Relaxed structures from a DFT study of these cases:
- Al on In's site with added H near the interface of amorphous Al2O3 on bixbyite In2O3(001)
- Al on In's site near the interface of amorphous Al2O3 on bixbyite In2O3(001)

They can include metastable forms and reference structures, such as a clean host or a free molecule. Learned potentials proposed many of the starting structures, and made any amorphous part.

A periodic cell (Al45HIn47O138, charge +1), relaxed in r2SCAN:
231
Lattice="10.1571 0 0 0 10.1571 0 0 0 26.5713" pbc="T T T"
O 6.481 4.037 0.135
O 1.963 4.54 0.278
O 3.874 9.494 0.356
In 2.674 7.791 0.946
In 7.874 2.712 1.118
In 0.08 4.982 1.079
In 7.593 7.774 1.133
In 0.208 9.852 1.061
In 5.286 0.597 1.25
In 2.701 2.806 1.235
In 5.339 5.449 1.255
O 9.314 1.264 2.106
O 6.304 9.12 2.134
O 4.19 4.06 2.247
O 1.187 6.458 2.15
O 3.996 6.814 2.337
O 1.71 9.194 2.421
O 8.733 4.157 2.492
O 6.781 6.364 2.526
O 9.062 8.682 2.468
O 3.654 1.363 2.558
O 6.495 1.767 2.634
O 1.367 3.651 2.688
In 7.821 0.149 3.318
In 2.641 5.271 3.315
In 0.469 7.793 3.647
In 9.965 2.705 3.684
In 5.501 7.792 3.658
In 4.904 2.704 3.77
In 2.642 0.191 3.996
In 7.778 5.257 4.059
O 6.421 3.719 4.838
O 9.093 6.844 4.809
O 3.991 8.761 4.76
O 8.726 1.306 4.883
O 1.334 1.75 4.864
O 3.631 4.17 4.934
O 1.715 6.382 4.894
O 6.774 9.234 4.854
O 6.298 6.478 5.243
O 1.232 9.149 5.223
O 4.074 1.378 5.299
O 9.198 4.066 5.282
In 0.138 0.546 6.232
In 7.753 2.73 6.226
In 5.184 4.946 6.242
In 0.143 5.625 6.226
In 2.66 7.812 6.21
In 7.737 7.827 6.191
In 5.214 10.005 6.199
In 2.668 2.747 6.255
O 6.313 1.403 7.196
O 4.069 6.477 7.216
O 9.161 9.177 7.178
O 1.242 4.097 7.288
O 3.625 9.249 7.543
O 1.683 1.341 7.625
O 6.758 4.165 7.558
O 8.714 6.423 7.555
O 6.4 8.793 7.626
O 9.084 1.786 7.676
O 3.978 3.716 7.737
O 1.322 6.862 7.662
In 7.732 0.208 8.406
In 2.628 5.287 8.482
In 4.855 7.837 8.734
In 9.939 7.853 8.733
In 5.563 2.745 8.783
In 0.447 2.762 8.8
In 7.723 5.312 9.049
In 2.675 0.207 9.101
O 6.415 6.873 9.836
O 3.998 1.777 9.936
O 9.133 3.851 9.88
O 1.317 8.814 9.886
O 8.714 9.249 9.944
O 6.814 1.347 9.959
O 3.637 6.4 9.959
O 1.496 4.312 10.2
O 6.389 4.102 10.321
O 9.245 6.472 10.322
O 4.081 9.183 10.314
O 1.221 1.432 10.391
Al 10.143 5.099 11.036
In 5.204 0.572 11.317
In 2.653 2.723 11.335
In 7.853 2.797 11.276
In 5.247 5.628 11.261
In 2.663 7.814 11.255
In 7.731 7.827 11.276
In 0.115 10.015 11.319
O 4.087 4.064 12.129
O 1.131 6.238 12.219
O 6.278 9.157 12.232
O 9.171 1.421 12.412
O 9.138 4.328 12.446
O 6.453 1.889 12.616
O 6.833 6.341 12.568
O 9.101 8.789 12.646
H 0.718 4.026 12.728
O 4.031 6.911 12.657
O 1.679 9.116 12.657
O 3.615 1.308 12.832
O 1.465 3.486 13.062
In 7.644 0.139 13.445
In 2.773 5.328 13.365
In 0.408 7.655 13.749
In 4.922 2.732 13.854
In 5.545 7.724 13.932
In 9.945 2.549 14.082
In 7.955 5.288 14.066
In 2.593 10.154 14.272
O 3.892 4.299 14.78
O 8.941 6.952 14.843
O 7.008 8.93 14.882
O 6.755 3.542 15.042
O 4.184 8.999 14.996
O 1.086 1.281 15.116
O 8.681 1.095 15.226
O 5.818 1.195 15.156
O 6.188 6.125 15.207
O 2.102 6.244 15.194
O 9.349 4.132 15.288
O 1.129 8.81 15.431
Al 7.236 1.972 15.795
Al 8.013 8.015 15.947
Al 0.042 0.064 16.14
Al 4.803 0.1 16.084
O 3.378 1.139 16.247
Al 6.065 4.723 16.22
Al 3.069 4.878 16.262
O 1.613 3.803 16.362
Al 1.664 7.269 16.636
Al 0.068 4.725 16.702
Al 1.948 2.035 16.757
O 9.151 8.998 16.932
O 4.663 4.056 17.09
O 0.12 6.449 17.177
O 7.487 4.838 17.373
O 7.068 7.556 17.35
O 7.289 2.037 17.549
O 0.659 1.023 17.552
O 2.856 6.085 17.591
O 5.603 9.865 17.572
O 1.467 8.462 18.008
O 9.783 3.878 18.284
O 2.473 2.764 18.45
Al 8.009 3.435 18.415
Al 7.601 6.276 18.402
Al 9.88 8.088 18.385
Al 4.201 3.184 18.549
Al 5.869 8.26 18.576
Al 6.515 0.785 18.721
O 4.147 7.96 18.943
Al 0.763 0.673 19.302
Al 1.11 3.563 19.349
Al 2.613 8.693 19.332
O 5.02 1.788 19.368
Al 3.351 6.19 19.371
O 6.225 6.574 19.4
O 8.915 6.909 19.448
O 4.298 4.552 19.64
O 6.824 9.38 19.602
O 9.749 9.499 19.618
O 6.947 3.899 19.715
O 2.471 0.243 19.755
O 7.727 1.431 20.023
O 0.318 2.174 20.173
O 1.887 4.87 20.226
O 2.114 7.307 20.283
Al 5.952 5.308 20.602
Al 8.242 9.816 20.666
Al 3.949 1 20.774
Al 6.509 2.557 20.915
O 4.3 6.253 21.207
Al 8.578 6.767 21.261
Al 3.707 4.232 21.413
O 3.113 2.469 21.502
Al 9.286 2.262 21.575
Al 1.675 6.156 21.632
O 5.555 1.216 21.73
O 7.319 5.663 21.741
O 5.462 3.933 21.781
O 7.909 8.357 21.8
O 3.755 9.493 21.773
O 9.185 0.529 22.014
O 10.067 6.108 22.001
O 7.776 2.939 22.105
Al 4.003 7.712 22.191
O 0.166 3.387 22.506
O 2.507 4.673 22.674
Al 1.847 2.86 22.819
O 1.506 0.977 22.947
O 2.41 7.351 22.854
Al 6.954 4.232 23.088
Al 2.949 10.153 23.202
Al 6.955 8.294 23.346
Al 0.018 0.081 23.405
Al 9.973 4.953 23.407
Al 5.743 1.189 23.478
O 5.232 7.735 23.488
O 0.122 8.576 23.956
O 6.913 10.024 23.981
O 4.119 0.93 24.123
O 6.179 2.732 24.167
O 8.447 4.67 24.174
O 6.135 5.387 24.175
O 7.961 7.377 24.442
Al 1.766 7.71 24.533
O 1.669 3.167 24.603
O 0.867 5.883 24.564
O 2.507 9.357 24.659
O 9.501 1.068 24.78
Al 4.842 6.368 24.887
Al 2.337 4.887 25.163
O 4.117 4.597 25.31
Al 7.502 5.798 25.264
Al 7.933 0.367 25.376
O 3.144 6.822 25.449
Al 9.459 7.782 25.398
Al 0.475 2.268 25.573
Al 5.28 3.284 25.574
Al 3.235 0.487 25.749
O 6.028 6.747 26.291
O 0.884 8.088 26.333
O 8.618 9.161 26.308
O 4.226 2.025 26.437
O 1.598 1.187 26.53
O 6.955 1.184 26.527
O 9.599 3.239 26.568
O 8.797 6.35 26.551

A periodic cell (Al45HIn47O138, charge +1), relaxed in r2SCAN:
231
Lattice="10.1571 0 0 0 10.1571 0 0 0 26.5713" pbc="T T T"
O 6.478 4.018 0.14
O 1.96 4.527 0.278
O 3.873 9.477 0.348
In 2.675 7.772 0.943
In 7.871 2.691 1.117
In 0.073 4.961 1.076
In 7.591 7.75 1.134
In 0.208 9.832 1.06
In 5.287 0.573 1.243
In 2.698 2.785 1.231
In 5.335 5.428 1.251
O 9.309 1.235 2.097
O 1.185 6.431 2.147
O 6.299 9.091 2.136
O 4.189 4.034 2.244
O 3.994 6.789 2.335
O 1.708 9.162 2.415
O 8.734 4.128 2.497
O 6.781 6.333 2.531
O 9.061 8.65 2.472
O 3.653 1.333 2.551
O 6.496 1.736 2.627
O 1.364 3.619 2.689
In 7.813 0.113 3.312
In 2.64 5.238 3.307
In 0.462 7.747 3.645
In 9.964 2.663 3.682
In 5.506 7.753 3.664
In 4.906 2.668 3.759
In 2.651 0.145 3.986
In 7.767 5.21 4.066
O 1.329 1.686 4.85
O 6.419 3.669 4.841
O 9.092 6.791 4.823
O 3.99 8.712 4.766
O 8.72 1.256 4.868
O 3.631 4.127 4.924
O 1.712 6.329 4.895
O 6.78 9.186 4.861
O 1.237 9.084 5.207
O 4.087 1.328 5.287
O 9.186 4.012 5.291
O 6.296 6.432 5.254
In 0.123 0.446 6.202
In 2.675 2.692 6.226
In 7.747 2.67 6.232
In 5.166 4.9 6.241
In 0.139 5.566 6.226
In 2.656 7.757 6.213
In 7.745 7.778 6.206
In 5.215 9.953 6.203
O 6.314 1.345 7.211
O 4.058 6.423 7.236
O 9.179 9.077 7.21
O 1.244 4.024 7.263
O 3.624 9.193 7.549
O 1.721 1.238 7.572
O 9.1 1.661 7.626
O 6.72 4.117 7.551
O 8.704 6.356 7.591
O 6.393 8.732 7.635
O 3.949 3.664 7.743
O 1.311 6.795 7.657
In 7.737 0.126 8.421
In 2.596 5.239 8.505
In 0.508 2.616 8.704
In 4.832 7.795 8.748
In 5.541 2.694 8.783
In 9.947 7.714 8.81
In 7.613 5.32 9.039
In 2.685 0.162 9.109
O 8.952 3.583 9.564
H 9.518 4.321 9.847
O 6.397 6.867 9.875
O 1.316 8.768 9.9
O 6.811 1.304 9.961
O 3.978 1.763 9.961
O 3.6 6.372 9.989
O 8.713 9.127 9.956
O 1.359 4.297 10.152
O 1.228 1.397 10.35
O 6.357 4.088 10.322
O 4.087 9.164 10.323
O 9.31 6.188 10.427
In 5.187 0.555 11.341
In 7.781 2.775 11.299
In 5.221 5.622 11.299
In 2.673 7.844 11.307
In 7.758 7.755 11.33
In 0.109 10.003 11.308
In 2.612 2.737 11.359
Al 0.282 5.053 11.557
O 4.096 4.058 12.156
O 6.29 9.149 12.236
O 1.175 6.418 12.344
O 9.171 1.431 12.352
O 8.95 4.279 12.433
O 6.42 1.865 12.637
O 6.792 6.351 12.606
O 1.319 3.794 12.727
O 4.018 6.907 12.688
O 9.099 8.798 12.657
O 1.676 9.195 12.663
O 3.59 1.341 12.837
In 7.661 0.158 13.44
In 2.752 5.317 13.412
In 0.405 7.768 13.833
In 4.904 2.745 13.871
In 10.031 2.753 13.89
In 5.516 7.767 13.951
In 7.903 5.319 14.104
In 2.566 0.078 14.293
O 3.831 4.268 14.813
O 8.91 7.001 14.851
O 6.985 8.978 14.89
O 4.165 9.057 14.995
O 1.067 1.441 15.059
O 6.742 3.59 15.051
O 8.687 1.15 15.179
O 5.808 1.251 15.188
O 6.124 6.157 15.233
O 2.151 6.326 15.237
O 9.36 4.2 15.26
O 1.113 8.944 15.444
Al 7.257 2.016 15.777
Al 8.003 8.083 15.955
Al 4.787 0.148 16.09
Al 10.137 0.196 16.091
O 3.351 1.186 16.235
Al 6.059 4.757 16.247
Al 3.072 4.934 16.296
O 1.599 3.888 16.378
Al 1.926 2.113 16.721
Al 0.047 4.784 16.696
Al 1.688 7.304 16.689
O 9.141 9.079 16.917
O 4.657 4.105 17.111
O 0.115 6.512 17.171
O 7.496 4.878 17.375
O 7.071 7.601 17.356
O 0.643 1.094 17.52
O 7.306 2.07 17.538
O 2.857 6.124 17.638
O 5.586 9.899 17.576
O 1.468 8.508 18.027
O 9.777 3.933 18.285
O 2.464 2.805 18.44
Al 8.012 3.467 18.415
Al 7.605 6.319 18.403
Al 9.867 8.155 18.365
Al 4.191 3.213 18.556
Al 5.862 8.296 18.58
Al 6.519 0.817 18.71
O 4.146 8.002 18.971
Al 0.766 0.72 19.267
Al 1.105 3.605 19.342
O 5.02 1.819 19.368
Al 3.366 6.227 19.404
O 6.218 6.596 19.393
O 8.916 6.959 19.445
Al 2.608 8.727 19.359
O 6.827 9.411 19.596
O 9.747 9.553 19.602
O 6.941 3.923 19.711
O 4.294 4.572 19.656
O 2.467 0.284 19.753
O 7.727 1.46 20.016
O 0.313 2.21 20.158
O 1.885 4.893 20.246
O 2.116 7.335 20.303
Al 5.954 5.327 20.599
Al 8.243 9.845 20.658
Al 3.948 1.022 20.771
Al 6.507 2.576 20.91
O 4.304 6.276 21.211
Al 8.581 6.792 21.256
Al 3.708 4.246 21.424
O 3.115 2.485 21.508
Al 9.287 2.283 21.565
Al 1.671 6.173 21.64
O 5.555 1.231 21.726
O 7.32 5.689 21.736
O 5.465 3.951 21.785
O 7.911 8.381 21.795
O 3.747 9.507 21.767
O 9.184 0.55 22.009
O 10.063 6.125 22.004
O 7.777 2.959 22.097
Al 4.001 7.73 22.196
O 0.168 3.401 22.506
O 2.513 4.685 22.691
Al 1.846 2.869 22.821
O 1.501 0.986 22.945
O 2.412 7.359 22.862
Al 6.949 4.24 23.085
Al 2.944 0.007 23.199
Al 6.955 8.3 23.339
Al 0.013 0.087 23.397
Al 9.966 4.963 23.405
Al 5.745 1.193 23.473
O 5.231 7.747 23.491
O 0.119 8.582 23.954
O 6.914 10.028 23.976
O 4.121 0.93 24.12
O 6.177 2.736 24.164
O 8.442 4.675 24.171
O 6.13 5.395 24.171
O 7.959 7.381 24.437
Al 1.765 7.714 24.536
O 1.67 3.163 24.606
O 0.863 5.885 24.566
O 2.506 9.361 24.654
O 9.499 1.063 24.781
Al 4.841 6.369 24.889
Al 2.336 4.882 25.162
O 4.12 4.596 25.323
Al 7.5 5.802 25.257
Al 7.934 0.357 25.375
Al 9.459 7.778 25.393
O 3.143 6.82 25.45
Al 0.475 2.259 25.572
Al 5.277 3.273 25.576
Al 3.237 0.479 25.747
O 6.03 6.738 26.294
O 0.885 8.081 26.329
O 8.617 9.151 26.311
O 4.226 2.012 26.436
O 1.598 1.177 26.53
O 6.948 1.17 26.522
O 8.796 6.341 26.545
O 9.594 3.225 26.566

A periodic cell (Al45HIn47O138, net moment 1 μB), relaxed in r2SCAN:
231
Lattice="10.1571 0 0 0 10.1571 0 0 0 26.5713" pbc="T T T"
O 6.514 4.037 0.11
O 1.985 4.512 0.268
O 3.906 9.477 0.337
In 2.701 7.775 0.95
In 7.9 2.698 1.117
In 0.11 4.96 1.091
In 7.631 7.758 1.142
In 0.237 9.838 1.065
In 5.315 0.576 1.249
In 2.733 2.787 1.24
In 5.379 5.437 1.262
O 9.339 1.247 2.093
O 1.226 6.443 2.136
O 6.337 9.101 2.131
O 4.23 4.035 2.231
O 4.034 6.796 2.327
O 1.746 9.176 2.405
O 3.689 1.341 2.545
O 8.762 4.136 2.483
O 6.824 6.342 2.524
O 9.101 8.663 2.463
O 6.531 1.748 2.623
O 1.394 3.639 2.68
In 7.853 0.126 3.329
In 2.685 5.25 3.318
In 10.002 2.675 3.689
In 0.507 7.767 3.652
In 5.546 7.762 3.671
In 4.944 2.682 3.772
In 2.686 0.161 3.993
In 7.816 5.225 4.067
O 1.373 1.71 4.843
O 6.466 3.682 4.847
O 9.135 6.81 4.809
O 4.029 8.73 4.753
O 8.77 1.268 4.884
O 3.682 4.145 4.919
O 1.757 6.358 4.882
O 6.82 9.192 4.857
O 6.348 6.439 5.243
O 1.274 9.115 5.21
O 4.121 1.342 5.284
O 9.235 4.031 5.269
In 0.181 0.498 6.238
In 2.709 2.712 6.236
In 7.799 2.693 6.239
In 0.19 5.587 6.221
In 2.703 7.782 6.213
In 7.789 7.778 6.212
In 5.254 9.968 6.204
In 5.245 4.907 6.257
O 6.357 1.358 7.195
O 1.286 4.051 7.241
O 4.125 6.446 7.208
O 9.219 9.116 7.199
O 3.676 9.21 7.546
O 1.73 1.3 7.601
O 6.83 4.117 7.596
O 8.767 6.355 7.577
O 1.371 6.826 7.648
O 6.445 8.74 7.627
O 9.123 1.744 7.684
O 4.033 3.677 7.707
In 7.781 0.143 8.398
In 2.684 5.258 8.453
In 4.91 7.79 8.749
In 0.505 2.73 8.782
In 5.584 2.696 8.778
In 9.985 7.753 8.781
In 2.703 0.165 9.094
In 7.84 5.226 9.112
O 6.802 1.241 9.947
O 4.016 1.75 9.946
O 6.477 6.807 9.861
O 1.349 8.768 9.892
O 9.243 3.707 10.029
O 3.689 6.375 9.96
O 8.748 9.181 9.958
O 1.612 4.298 10.08
O 4.105 9.141 10.321
O 1.25 1.373 10.36
O 6.439 4.045 10.35
O 9.327 6.32 10.394
In 7.836 2.633 11.217
Al 0.212 4.921 11.213
In 5.185 0.522 11.332
In 2.633 2.707 11.321
In 5.253 5.587 11.268
In 2.685 7.781 11.264
In 7.764 7.786 11.287
In 0.144 9.991 11.31
H 8.123 5.105 11.998
O 4.102 4.022 12.142
O 1.158 6.314 12.216
O 6.286 9.114 12.252
O 9.194 1.434 12.424
O 8.801 4.539 12.422
O 6.449 1.833 12.629
O 1.165 3.704 12.609
O 6.838 6.31 12.612
O 4.018 6.848 12.687
O 9.106 8.792 12.665
O 1.69 9.116 12.665
O 3.593 1.302 12.849
In 2.674 5.245 13.315
In 7.664 0.129 13.449
In 4.911 2.728 13.836
In 0.413 7.664 13.759
In 5.502 7.738 13.928
In 10.092 2.663 13.958
In 2.581 0.004 14.271
In 7.86 5.349 14.273
O 3.744 4.209 14.761
O 8.921 7.012 14.896
O 6.969 8.953 14.902
O 4.165 9.013 15.018
O 1.11 1.358 15.095
O 6.726 3.571 15.087
O 8.707 1.121 15.217
O 5.813 1.224 15.18
O 2.058 6.259 15.187
O 9.369 4.16 15.251
O 6.049 6.125 15.267
O 1.099 8.86 15.436
Al 7.257 1.986 15.779
Al 8.013 8.104 15.974
Al 0.008 0.139 16.108
Al 4.8 0.118 16.09
Al 3.027 4.904 16.238
O 3.376 1.146 16.293
Al 6.016 4.721 16.281
O 1.582 3.827 16.389
Al 1.647 7.296 16.629
Al 1.946 2.058 16.747
Al 0.053 4.751 16.696
O 9.147 9.065 16.955
O 4.606 4.059 17.087
O 0.101 6.476 17.187
O 7.481 4.854 17.374
O 7.083 7.578 17.357
O 0.65 1.054 17.538
O 7.294 2.046 17.541
O 2.842 6.106 17.579
O 5.606 9.868 17.575
O 1.468 8.478 18.012
O 9.763 3.902 18.282
Al 8.004 3.439 18.413
Al 7.621 6.297 18.4
Al 9.88 8.123 18.384
O 2.452 2.767 18.458
Al 4.174 3.178 18.549
Al 5.869 8.268 18.576
Al 6.52 0.791 18.713
O 4.15 7.962 18.943
Al 0.773 0.692 19.283
Al 1.094 3.582 19.335
Al 2.619 8.702 19.331
O 5.018 1.793 19.363
Al 3.33 6.188 19.36
O 6.232 6.576 19.388
O 8.923 6.935 19.455
O 4.288 4.552 19.635
O 6.827 9.386 19.604
O 9.758 9.523 19.622
O 6.937 3.903 19.706
O 2.477 0.254 19.751
O 7.729 1.438 20.014
O 0.314 2.188 20.163
O 1.87 4.897 20.197
O 2.121 7.321 20.287
Al 5.958 5.316 20.594
Al 8.247 9.825 20.664
Al 3.958 1.001 20.769
Al 6.514 2.561 20.908
O 4.311 6.252 21.204
Al 8.589 6.776 21.264
Al 3.726 4.235 21.411
O 3.126 2.473 21.494
Al 9.296 2.266 21.572
Al 1.68 6.162 21.628
O 5.566 1.218 21.724
O 7.329 5.668 21.727
O 5.473 3.936 21.775
O 7.919 8.365 21.799
O 3.765 9.492 21.762
O 9.189 0.536 22.012
O 10.074 6.11 22.001
O 7.786 2.948 22.089
Al 4.014 7.711 22.187
O 0.177 3.388 22.499
O 2.508 4.675 22.645
Al 1.858 2.858 22.807
O 1.518 0.972 22.928
O 2.422 7.351 22.851
Al 6.968 4.234 23.083
Al 2.961 10.15 23.194
Al 6.968 8.292 23.348
Al 0.031 0.078 23.397
Al 9.987 4.95 23.407
Al 5.76 1.186 23.473
O 5.244 7.739 23.48
O 0.135 8.573 23.945
O 6.931 10.023 23.976
O 4.135 0.926 24.109
O 6.194 2.733 24.152
O 8.459 4.666 24.165
O 6.152 5.394 24.158
O 7.978 7.37 24.433
Al 1.783 7.706 24.537
O 1.689 3.16 24.586
O 0.889 5.871 24.554
O 2.525 9.353 24.65
O 9.523 1.066 24.771
Al 4.859 6.356 24.886
Al 2.357 4.878 25.163
O 4.136 4.582 25.282
Al 7.513 5.789 25.267
Al 7.957 0.361 25.373
O 3.162 6.807 25.439
Al 9.475 7.775 25.393
Al 0.503 2.261 25.57
Al 5.301 3.273 25.57
Al 3.26 0.479 25.745
O 6.047 6.733 26.281
O 0.908 8.073 26.313
O 8.64 9.154 26.3
O 4.253 2.013 26.425
O 1.626 1.177 26.516
O 6.971 1.184 26.51
O 8.82 6.342 26.54
O 9.62 3.232 26.554

A periodic cell (Al45HIn47O138, net moment 1 μB), relaxed in r2SCAN:
231
Lattice="10.1571 0 0 0 10.1571 0 0 0 26.5713" pbc="T T T"
O 6.507 4.048 0.11
O 1.972 4.52 0.264
O 3.897 9.485 0.338
In 2.693 7.781 0.943
In 7.893 2.709 1.115
In 0.099 4.972 1.083
In 7.618 7.768 1.141
In 0.228 9.844 1.06
In 5.308 0.584 1.247
In 2.724 2.796 1.235
In 5.37 5.448 1.26
O 9.336 1.256 2.096
O 1.218 6.45 2.133
O 6.328 9.111 2.137
O 4.225 4.043 2.225
O 4.026 6.807 2.329
O 1.741 9.183 2.404
O 3.687 1.351 2.546
O 8.758 4.146 2.486
O 6.814 6.351 2.528
O 9.093 8.671 2.462
O 6.531 1.758 2.622
O 1.394 3.646 2.683
In 7.851 0.137 3.325
In 2.682 5.26 3.308
In 0.503 7.778 3.643
In 10.003 2.683 3.687
In 5.539 7.772 3.673
In 4.953 2.695 3.76
In 2.689 0.163 3.988
In 7.813 5.238 4.069
O 1.378 1.712 4.841
O 9.131 6.83 4.81
O 4.028 8.741 4.764
O 8.772 1.275 4.888
O 6.47 3.69 4.855
O 3.693 4.159 4.907
O 1.758 6.369 4.874
O 6.816 9.213 4.86
O 1.27 9.117 5.21
O 4.144 1.348 5.277
O 9.235 4.043 5.27
O 6.348 6.456 5.252
In 0.179 0.496 6.232
In 2.742 2.713 6.207
In 7.808 2.698 6.242
In 0.189 5.604 6.202
In 2.699 7.787 6.212
In 7.788 7.819 6.209
In 5.261 9.979 6.22
In 5.241 4.919 6.252
O 6.382 1.362 7.22
O 1.318 4.067 7.187
O 4.119 6.45 7.218
O 9.216 9.144 7.229
O 1.77 1.282 7.578
O 6.836 4.127 7.595
O 8.75 6.383 7.566
O 1.36 6.821 7.646
O 6.441 8.76 7.648
O 3.664 9.216 7.551
O 9.147 1.779 7.7
O 4.047 3.675 7.708
In 7.789 0.162 8.462
In 2.686 5.26 8.464
In 0.61 2.726 8.685
In 5.595 2.684 8.789
In 9.975 7.721 8.79
In 4.878 7.815 8.756
In 2.687 0.146 9.115
In 7.704 5.345 9.071
O 4.016 1.734 9.943
O 6.427 6.852 9.875
O 1.322 8.738 9.903
O 6.812 1.286 10.009
O 1.595 4.259 10.047
O 3.67 6.376 9.976
O 8.727 9.09 9.976
O 9.457 3.274 10.349
O 6.448 4.086 10.318
O 4.071 9.135 10.34
O 1.239 1.348 10.37
O 9.274 6.082 10.363
H 9.93 2.55 10.818
In 2.663 2.699 11.321
In 5.229 5.601 11.302
In 7.741 7.731 11.345
In 2.652 7.768 11.288
In 0.117 9.946 11.339
In 5.171 0.504 11.354
In 7.668 2.757 11.442
Al 0.157 4.845 11.37
O 4.131 4.01 12.161
O 1.092 6.284 12.246
O 6.273 9.106 12.257
O 9.156 1.357 12.415
O 1.238 3.676 12.612
O 8.844 4.252 12.596
O 6.755 6.346 12.632
O 6.365 1.78 12.717
O 3.966 6.846 12.705
O 9.094 8.722 12.678
O 1.662 9.092 12.682
O 3.56 1.29 12.853
In 2.657 5.238 13.328
In 7.664 0.087 13.463
In 0.401 7.634 13.816
In 4.844 2.699 13.916
In 9.986 2.745 13.92
In 5.466 7.73 13.957
In 7.854 5.301 14.157
In 2.52 0.028 14.29
O 3.691 4.208 14.781
O 8.882 6.968 14.894
O 6.94 8.94 14.914
O 4.116 9.015 15.027
O 1.034 1.411 15.075
O 6.682 3.56 15.085
O 8.646 1.105 15.218
O 5.756 1.227 15.246
O 2.03 6.294 15.19
O 9.299 4.141 15.346
O 6.047 6.121 15.257
O 1.062 8.893 15.446
Al 7.22 1.988 15.793
Al 7.98 8.066 15.972
Al 4.737 0.112 16.117
Al 10.102 0.167 16.099
O 3.304 1.147 16.269
Al 6.021 4.732 16.278
Al 3.004 4.92 16.261
O 1.552 3.866 16.42
Al 1.632 7.316 16.649
Al 1.883 2.085 16.727
Al 0.01 4.77 16.732
O 9.11 9.058 16.946
O 4.593 4.079 17.088
O 0.083 6.502 17.206
O 7.453 4.862 17.4
O 7.043 7.58 17.368
O 0.602 1.074 17.533
O 7.275 2.052 17.558
O 2.826 6.13 17.59
O 5.548 9.873 17.603
O 1.447 8.502 18.022
O 9.739 3.928 18.326
Al 7.983 3.449 18.427
Al 7.586 6.306 18.417
Al 9.852 8.131 18.378
O 2.43 2.772 18.458
Al 4.152 3.193 18.547
Al 5.84 8.277 18.591
Al 6.493 0.799 18.72
O 4.123 7.969 18.97
Al 0.748 0.699 19.273
Al 2.589 8.711 19.348
O 4.995 1.808 19.37
Al 1.079 3.584 19.35
Al 3.321 6.205 19.372
O 6.205 6.59 19.414
O 8.895 6.946 19.462
O 4.271 4.564 19.637
O 6.807 9.396 19.608
O 9.733 9.531 19.619
O 6.915 3.909 19.722
O 2.451 0.264 19.757
O 7.707 1.445 20.028
O 0.297 2.187 20.171
O 1.866 4.889 20.226
O 2.088 7.322 20.293
Al 5.935 5.316 20.605
Al 8.227 9.831 20.666
Al 3.93 1.013 20.768
Al 6.487 2.567 20.916
O 4.28 6.255 21.215
Al 8.566 6.78 21.267
Al 3.692 4.247 21.412
O 3.1 2.482 21.499
Al 9.269 2.269 21.57
Al 1.659 6.168 21.637
O 5.538 1.224 21.729
O 7.307 5.672 21.739
O 5.443 3.943 21.785
O 7.898 8.37 21.804
O 3.742 9.496 21.765
O 9.168 0.539 22.019
O 10.052 6.114 22.007
O 7.761 2.951 22.099
Al 3.994 7.718 22.193
O 0.153 3.389 22.504
O 2.488 4.681 22.672
Al 1.835 2.861 22.81
O 1.499 0.976 22.935
O 2.401 7.358 22.858
Al 6.947 4.24 23.086
Al 2.942 10.155 23.198
Al 0.012 0.083 23.398
Al 9.965 4.954 23.409
Al 6.95 8.296 23.351
Al 5.741 1.192 23.475
O 5.226 7.743 23.485
O 0.118 8.579 23.949
O 6.911 10.028 23.981
O 4.117 0.93 24.113
O 6.177 2.736 24.159
O 8.44 4.669 24.172
O 6.133 5.397 24.167
O 7.959 7.374 24.438
Al 1.765 7.713 24.54
O 1.673 3.159 24.591
O 0.866 5.878 24.561
O 2.508 9.359 24.656
O 9.507 1.068 24.778
Al 4.842 6.365 24.888
Al 2.339 4.879 25.153
O 4.12 4.592 25.292
Al 7.497 5.792 25.271
Al 7.941 0.365 25.374
O 3.146 6.818 25.442
Al 9.459 7.778 25.393
Al 0.488 2.263 25.572
Al 5.288 3.286 25.572
Al 3.249 0.485 25.745
O 6.032 6.746 26.285
O 0.891 8.08 26.319
O 8.624 9.158 26.302
O 4.244 2.021 26.427
O 1.615 1.182 26.521
O 6.963 1.19 26.517
O 8.804 6.347 26.544
O 9.61 3.238 26.556
